Relaxed surfaces of Ba2GaLaSe5 (Ima2)

Miller indices refer to the conventional cell with roughly a = 14.3 Å, b = 8.5 Å, c = 8.5 Å. A slab's termination, or an adsorbate's site, needn't be the most stable one. Unless it was free, the lattice is the bulk crystal's, which may come from another functional.

A (211) slab (12 Ba, 6 Ga, 6 La and 30 Se atoms), relaxed in r2SCAN with the first 23 atoms held:
54
Lattice="9.381 0 0 -0.1042 12.1117 0 0 0 29.6744" pbc="T T F"
Se 5.804 3.231 12.206
Se 8.161 12.031 12.436
Ga 3.473 3.071 12.525
Ga 3.421 9.127 12.525
Se 8.057 6.216 12.619
Se 1.076 9.254 12.979
La 7.447 9.126 13.311
Se 4.659 7.276 13.398
Se 4.715 10.885 13.417
Ba 1.542 0.063 14.84
Se 8.869 3.258 14.797
La 6.186 5.093 14.844
Ba 1.49 6.119 14.84
Ba 6.213 1.189 14.851
Se 3.414 3.218 14.912
Se 7.779 10.912 16.007
Se 7.844 7.303 16.09
Ba 4.927 9.147 16.292
Se 1.842 9.334 16.831
Ga 8.944 3.118 17.15
Se 4.304 6.022 17.061
Ga 8.892 9.174 17.15
Se 4.199 0.207 17.244
Se 5.114 3.865 8.092
Se 2.536 0.04 8.182
Ga 7.277 3.063 8.326
Se 9.126 4.501 8.502
Se 8.002 0.945 8.815
La 2.392 2.709 8.824
Se 3.278 9.018 10.124
Se 7.523 9.16 10.167
Ba 5.267 11.703 10.23
Ba 0.573 7.127 10.291
La 0.541 11.097 10.308
Ba 5.512 6.295 10.446
Se 2.44 4.787 11.225
Se 2.422 1.18 11.501
Ba 8.891 3.007 11.657
Se 6.586 3.338 17.55
Se 0.87 1.289 17.941
La 3.559 3.081 17.991
Se 0.812 4.84 18.167
Ba 6.72 6.395 19.279
Ba 2.324 7.282 19.343
La 2.32 11.191 19.395
Se 8.858 8.992 19.52
Ba 7.022 11.741 19.47
Se 4.719 9.296 19.642
Se 4.404 1.28 20.672
Se 3.725 4.82 20.692
Ba 0.967 2.824 21.092
Ga 5.414 3.291 21.19
Se 0.399 11.983 21.379
Se 7.46 4.124 21.688

A (010) slab (12 Ba, 6 Ga, 6 La and 30 Se atoms), relaxed in r2SCAN:
54
Lattice="8.5074 0 0 0 14.3286 0 0 0 27.279" pbc="T T F"
Se 1.171 1.574 7.877
Se 1.171 5.59 7.877
Ba 1.317 10.746 8.053
Se 7.052 8.797 8.202
Se 7.052 12.696 8.202
La 7.309 3.582 8.405
Se 4.558 3.582 8.994
Ga 8.468 0.003 9.149
Ga 8.468 7.161 9.149
Se 4.154 10.746 9.435
Ba 4.312 7.183 9.589
Ba 4.312 14.309 9.589
Se 7.299 1.516 10.647
Ba 1.6 3.582 10.567
Se 7.299 5.649 10.647
Se 1.254 8.668 10.615
Se 1.254 12.825 10.615
La 7.081 10.746 10.669
La 2.81 10.746 12.167
Ba 5.679 3.582 12.342
Se 5.515 8.69 12.255
Se 5.515 12.803 12.255
Se 2.972 1.544 12.465
Se 2.972 5.62 12.465
Se 0.062 10.746 13.415
Ba 0.065 0 13.64
Ga 4.31 0 13.64
Ba 0.065 7.164 13.64
Ga 4.31 7.164 13.64
Se 0.062 3.582 13.864
Se 2.972 8.708 14.814
Se 2.972 12.785 14.814
Ba 5.679 10.746 14.937
Se 5.515 1.525 15.024
Se 5.515 5.639 15.024
La 2.81 3.582 15.112
La 7.081 3.582 16.61
Se 7.299 8.68 16.632
Se 7.299 12.813 16.632
Se 1.254 1.503 16.664
Se 1.254 5.661 16.664
Ba 1.6 10.746 16.712
Ba 4.312 0.019 17.69
Ba 4.312 7.145 17.69
Se 4.154 3.582 17.844
Ga 8.468 7.167 18.13
Ga 8.468 14.326 18.13
Se 4.558 10.746 18.285
La 7.309 10.746 18.874
Se 7.052 1.632 19.077
Se 7.052 5.532 19.077
Ba 1.317 3.582 19.226
Se 1.171 8.739 19.402
Se 1.171 12.754 19.402

A (211) slab (12 Ba, 6 Ga, 6 La and 30 Se atoms), relaxed in r2SCAN with the first 21 atoms held:
54
Lattice="9.381 0 0 -0.1042 12.1117 0 0 0 29.4723" pbc="T T F"
Se 6.218 10.817 12.24
Se 6.282 7.209 12.323
Ba 3.365 9.053 12.525
Se 0.281 9.24 13.063
Se 2.742 5.928 13.293
Ga 7.383 3.024 13.382
Ga 7.33 9.08 13.382
Se 2.637 0.113 13.476
Se 5.038 3.151 13.837
La 2.027 3.023 14.168
Se 8.62 1.173 14.255
Se 8.677 4.782 14.274
Ba 5.451 0.016 15.697
Ba 5.399 6.072 15.697
Ba 0.69 7.198 15.709
Se 3.345 9.267 15.654
La 0.662 11.102 15.701
Se 7.271 9.226 15.769
Se 2.425 1.2 16.947
Se 2.36 4.809 16.865
Ba 8.888 3.044 17.15
Ba 7.105 2.797 7.881
Se 4.054 3.176 8.458
Ga 1.633 2.727 8.633
Se 9.202 8.062 8.774
Se 6.814 11.771 8.777
Se 6.619 5.935 8.912
Ga 1.766 9.195 9.153
Se 2.252 11.412 9.324
Se 3.6 7.74 9.528
La 6.452 8.939 9.564
Ba 4.542 0.982 10.882
La 4.537 5.011 10.852
Se 7.261 3.066 11.026
Ba 9.217 0.183 11.141
Ba 9.186 5.821 11.129
Se 1.852 3.111 11.215
Se 5.796 3.092 17.634
Se 8.021 6.207 17.991
Ga 3.419 9.112 18.006
Se 8.17 12.045 18.016
Ga 3.455 3.079 18.12
Se 1.061 9.145 18.482
La 7.279 9.129 18.853
Se 4.528 7.22 19.009
Se 4.566 10.916 19.053
La 6.26 5.03 19.914
Ba 1.3 6.002 19.9
Ba 1.416 12.074 19.879
Ba 6.414 1.016 20.315
Se 3.568 3.205 20.52
Se 8.563 3.391 20.605
Se 8.138 7.88 21.453
Se 8.168 10.274 21.48

A (110) slab (8 Ba, 4 Ga, 4 La and 20 Se atoms), relaxed in r2SCAN with the first 14 atoms held:
36
Lattice="8.5074 0 0 -4.2537 8.3612 0 0 0 30.0332" pbc="T T F"
Se 5.513 4.129 12.186
La 7.149 1.584 12.371
Se 4.297 0.935 13.449
Se 1.26 3.362 13.461
Se 2.949 6.907 13.528
Ba 1.39 0.154 14.746
Se -1.305 5.848 15.287
Ga 0.039 3.916 15.442
Ba 4.298 3.916 15.442
Se 7.203 1.984 15.597
Ba 1.39 7.678 16.138
Se 2.949 0.926 17.356
Se 1.26 4.471 17.423
Se 4.297 6.898 17.435
Se -1.468 6.499 7.685
Se 2.826 2.099 7.967
Ga 3.779 0.059 8.396
Ba 0.144 0.031 8.552
Ba 5.739 3.809 8.837
Se 3.012 5.394 9.798
Se 5.548 0.512 9.875
Se -0.021 2.902 10.053
La 2.885 2.433 11.185
Se -2.836 8.061 11.396
Ga 4.223 6.11 11.697
Ba 0.048 6.16 11.983
Se 5.661 3.624 18.593
La -1.465 6.349 18.831
Ba 0.148 1.685 19.094
Ga 4.265 1.75 19.213
Se 1.299 8.123 19.579
La 2.853 5.523 19.705
Se 0.078 4.703 20.833
Se 2.987 2.637 20.983
Se -3.386 6.814 21.084
Ba 5.875 3.919 21.917

A (011) slab (8 Ba, 4 Ga, 4 La and 20 Se atoms), relaxed in r2SCAN with the first 14 atoms held:
36
Lattice="9.381 0 0 -1.5618 9.2501 0 0 0 26.9048" pbc="T T F"
Ga 1.911 2.261 11.044
Ga 5.821 6.886 11.044
La 5.937 1.475 11.053
Ba 1.855 7.743 11.063
Se 3.149 1.407 12.904
Ba 8.561 4.579 12.949
Se 4.773 7.964 12.904
Se 6.547 2.196 13.956
Ba 3.89 4.601 14.076
Ba 7.799 9.226 14.076
Se 1.232 7.007 14.195
La 3.114 9.233 15.101
Se 0.85 3.447 15.351
Se 7.167 6.037 15.351
Se 0.692 6.367 7.797
Se 6.812 2.51 8.142
Ba 3.779 4.597 8.403
Ba 7.814 9.116 8.403
Se 3.061 1.368 9.162
Se 4.749 7.871 9.162
La 8.523 4.534 9.28
Se 8.94 1.79 11.027
Se 5.748 4.489 11.027
Se 1.848 4.622 11.001
Se 8.16 7.216 11.001
Se 7.299 0.091 16.953
Se 4.346 2.587 16.953
La 0.479 6.115 17.001
Se 3.525 6.624 17.084
Se 0.473 9.204 17.084
Ba 7.444 3.258 17.156
Ga 1.96 2.455 17.289
Ga 6.004 6.966 17.289
Ba 4.698 0.009 18.862
Se 0.861 3.677 18.95
Se 7.391 6.086 18.95

A (001) slab (12 Ba, 6 Ga, 6 La and 30 Se atoms), relaxed in r2SCAN with the first 18 atoms held:
54
Lattice="8.6214 0 0 0 14.3286 0 0 0 27.0562" pbc="T T F"
Se 1.129 1.576 12.208
La 7.193 3.582 12.154
Se 1.129 5.589 12.208
Se 7.493 8.74 12.208
La 1.429 10.746 12.154
Se 7.493 12.753 12.208
Ga 0 0 13.551
Ba 4.311 0 13.557
Se 4.481 3.582 13.556
Ga 0 7.164 13.551
Ba 4.311 7.164 13.557
Se 4.14 10.746 13.556
Se 7.21 1.497 14.772
Se 7.21 5.668 14.772
Se 1.411 8.661 14.772
Se 1.411 12.832 14.772
Ba 1.343 3.582 14.903
Ba 7.278 10.746 14.903
Se 3.134 1.682 7.901
Se 3.134 5.482 7.901
Se 5.487 8.847 7.901
Se 5.487 12.646 7.901
La 5.557 3.582 8.318
La 3.065 10.746 8.318
Ga 4.311 0 9.041
Ga 4.311 7.164 9.041
Se 8.296 3.582 9.086
Se 0.326 10.746 9.086
Ba 0 0 9.491
Ba 0 7.164 9.491
Se 5.674 1.463 10.519
Se 5.674 5.701 10.519
Se 2.947 8.628 10.519
Se 2.947 12.865 10.519
Ba 2.871 3.582 10.661
Ba 5.751 10.746 10.661
Se 3.189 1.578 16.451
Se 3.189 5.587 16.451
Se 5.432 8.742 16.451
Se 5.432 12.751 16.451
La 5.848 3.582 16.604
La 2.773 10.746 16.604
Ba 0 0 17.535
Ba 0 7.164 17.535
Ga 4.311 0 17.903
Se 0.033 3.582 17.854
Ga 4.311 7.164 17.903
Se 8.588 10.746 17.854
Se 5.783 1.521 18.977
Ba 2.957 3.582 19.016
Se 5.783 5.643 18.977
Se 2.839 8.685 18.977
Ba 5.665 10.746 19.016
Se 2.839 12.808 18.977
